Relaxed structures from a DFT study of Ga on Ge's site at the extrinsic stacking fault on (111) in Ge (Fd-3m)

They can include metastable forms, forms that only their symmetry keeps from distorting, and reference structures, such as a clean host or a free molecule. Many lattices were held, and may come from another functional. Learned potentials proposed many of the starting structures, and made any amorphous part.

A periodic cell with the fault and a point defect at one site (1 Ga and 167 Ge atoms), relaxed in r2SCAN:
168
Lattice="12.0491 -6.9566 0 0 13.9131 0 0 0 22.9983" pbc="T T T"
Ge 6.026 -3.479 2.433
Ge 10.05 -3.485 2.428
Ge 0 0.001 2.406
Ge 4.007 -0.005 2.428
Ge 8.033 -0.001 2.435
Ge 2 3.472 2.428
Ge 6.024 3.477 2.434
Ge 10.043 3.488 2.428
Ge 0.001 6.957 2.433
Ge 4.017 6.957 2.435
Ge 8.042 6.952 2.428
Ge 2.007 10.446 2.427
Ge 8.037 -4.64 3.248
Ge 4.013 2.316 3.248
Ge 0.001 9.28 3.248
Ge 6.019 -1.157 3.25
Ge 10.042 -1.165 3.25
Ge 1.99 -1.149 3.263
Ge 0 2.299 3.263
Ge 8.038 2.322 3.25
Ge 2.009 5.791 3.25
Ge 6.03 5.799 3.251
Ge 10.058 5.807 3.263
Ge 4.012 9.279 3.25
Ge 8.036 -4.639 5.707
Ge 2.017 -1.164 5.714
Ge 6.025 -1.161 5.708
Ge 10.043 -1.16 5.708
Ge 0.001 2.327 5.714
Ge 4.016 2.317 5.707
Ge 8.033 2.319 5.708
Ge 2.008 5.797 5.708
Ge 6.026 5.796 5.709
Ge 10.035 5.792 5.713
Ge 0.002 9.277 5.707
Ge 4.019 9.276 5.708
Ge 10.044 -5.799 6.536
Ge 4.02 -2.321 6.544
Ge 8.034 -2.32 6.534
Ge 2.007 1.158 6.536
Ge 6.025 1.159 6.534
Ge 10.042 1.16 6.534
Ge 0.001 4.641 6.544
Ge 4.017 4.637 6.534
Ge 8.031 4.636 6.544
Ge 2.01 8.116 6.534
Ge 6.027 8.115 6.534
Ge 0.001 11.596 6.536
Ge 10.042 -5.797 9.013
Ge 4.021 -2.321 9.019
Ge 8.034 -2.32 9.012
Ge 2.01 1.159 9.014
Ge 6.026 1.159 9.012
Ge 10.043 1.159 9.012
Ge 0.001 4.64 9.019
Ge 4.018 4.637 9.012
Ge 8.032 4.635 9.019
Ge 2.01 8.116 9.012
Ge 6.026 8.115 9.012
Ge 0.002 11.593 9.013
Ge 8.034 -4.638 9.841
Ge 2.01 -1.16 9.841
Ge 6.028 -1.159 9.842
Ge 10.041 -1.159 9.842
Ge 0.001 2.319 9.841
Ge 4.018 2.318 9.841
Ge 8.034 2.316 9.842
Ge 2.011 5.797 9.842
Ge 6.025 5.797 9.842
Ge 10.042 5.796 9.841
Ge 0.002 9.274 9.841
Ge 4.018 9.273 9.842
Ge 8.033 -4.638 12.294
Ge 2.009 -1.159 12.293
Ge 6.026 -1.158 12.293
Ge 10.041 -1.16 12.293
Ge 0.001 2.318 12.293
Ge 4.018 2.319 12.293
Ge 8.035 2.317 12.293
Ge 2.011 5.797 12.293
Ge 6.025 5.798 12.293
Ge 10.043 5.797 12.293
Ge 0.001 9.274 12.293
Ge 4.016 9.274 12.293
Ge 6.024 -3.477 13.117
Ge 10.042 -3.479 13.12
Ge 0.001 0 13.123
Ge 4.017 0 13.12
Ge 8.034 0 13.124
Ge 2.009 3.478 13.12
Ge 6.028 3.479 13.118
Ge 10.042 3.478 13.12
Ge 0.001 6.954 13.118
Ge 4.018 6.956 13.123
Ge 8.034 6.956 13.12
Ge 2.009 10.435 13.12
Ge 6.021 -3.476 15.594
Ge 10.042 -3.48 15.598
Ge 0 0 15.601
Ge 4.015 0 15.598
Ge 8.034 0 15.601
Ge 2.009 3.476 15.598
Ge 6.029 3.48 15.594
Ge 10.043 3.479 15.598
Ge 0.001 6.952 15.594
Ge 4.017 6.957 15.601
Ge 8.035 6.957 15.598
Ge 2.008 10.436 15.598
Ge 8.028 -4.635 16.419
Ge 2.008 -1.159 16.432
Ge 6.023 -1.159 16.426
Ge 10.042 -1.162 16.426
Ge 0.001 2.318 16.432
Ge 4.022 2.322 16.419
Ge 8.035 2.32 16.426
Ge 2.009 5.795 16.426
Ge 6.027 5.798 16.426
Ge 10.042 5.797 16.432
Ge 0.001 9.27 16.419
Ge 4.015 9.277 16.426
Ge 8.031 -4.636 18.871
Ge 1.999 -1.154 18.889
Ge 6.022 -1.159 18.883
Ge 10.042 -1.162 18.884
Ge -0.001 2.309 18.889
Ge 4.017 2.319 18.872
Ge 8.035 2.321 18.883
Ge 2.008 5.794 18.883
Ge 6.028 5.798 18.883
Ge 10.049 5.803 18.889
Ge 0.001 9.274 18.872
Ge 4.015 9.278 18.883
Ge 10.027 -5.789 19.716
Ge 4.01 -2.315 19.705
Ge 8.03 -2.32 19.701
Ge 2.021 1.167 19.715
Ge 6.025 1.163 19.701
Ge 10.044 1.158 19.701
Ge 0 4.632 19.705
Ge 4.02 4.636 19.701
Ge 8.038 4.641 19.705
Ge 2.006 8.114 19.701
Ge 6.024 8.119 19.701
Ge -0.001 11.58 19.716
Ge 10.063 -5.809 22.166
Ge 4.006 -2.312 22.165
Ge 8.03 -2.313 22.161
Ge 1.983 1.145 22.165
Ge 6.029 1.16 22.16
Ge 10.039 1.155 22.161
Ge 0 4.626 22.165
Ge 4.019 4.641 22.161
Ge 8.042 4.644 22.165
Ge 12.048 4.666 22.166
Ge 2.011 8.112 22.161
Ge 6.019 8.117 22.161
Ga 12.047 -6.956 22.976
Ge 6.019 -3.475 22.972
Ge 10.028 -3.491 22.964
Ge 4.01 0.018 22.964
Ge 8.033 0.001 22.974
Ge 2.02 3.464 22.964
Ge 6.03 3.481 22.972
Ge 10.059 3.475 22.964
Ge 0.001 6.95 22.972
Ge 4.016 6.956 22.974
Ge 8.037 6.974 22.965
Ge 1.989 10.432 22.964
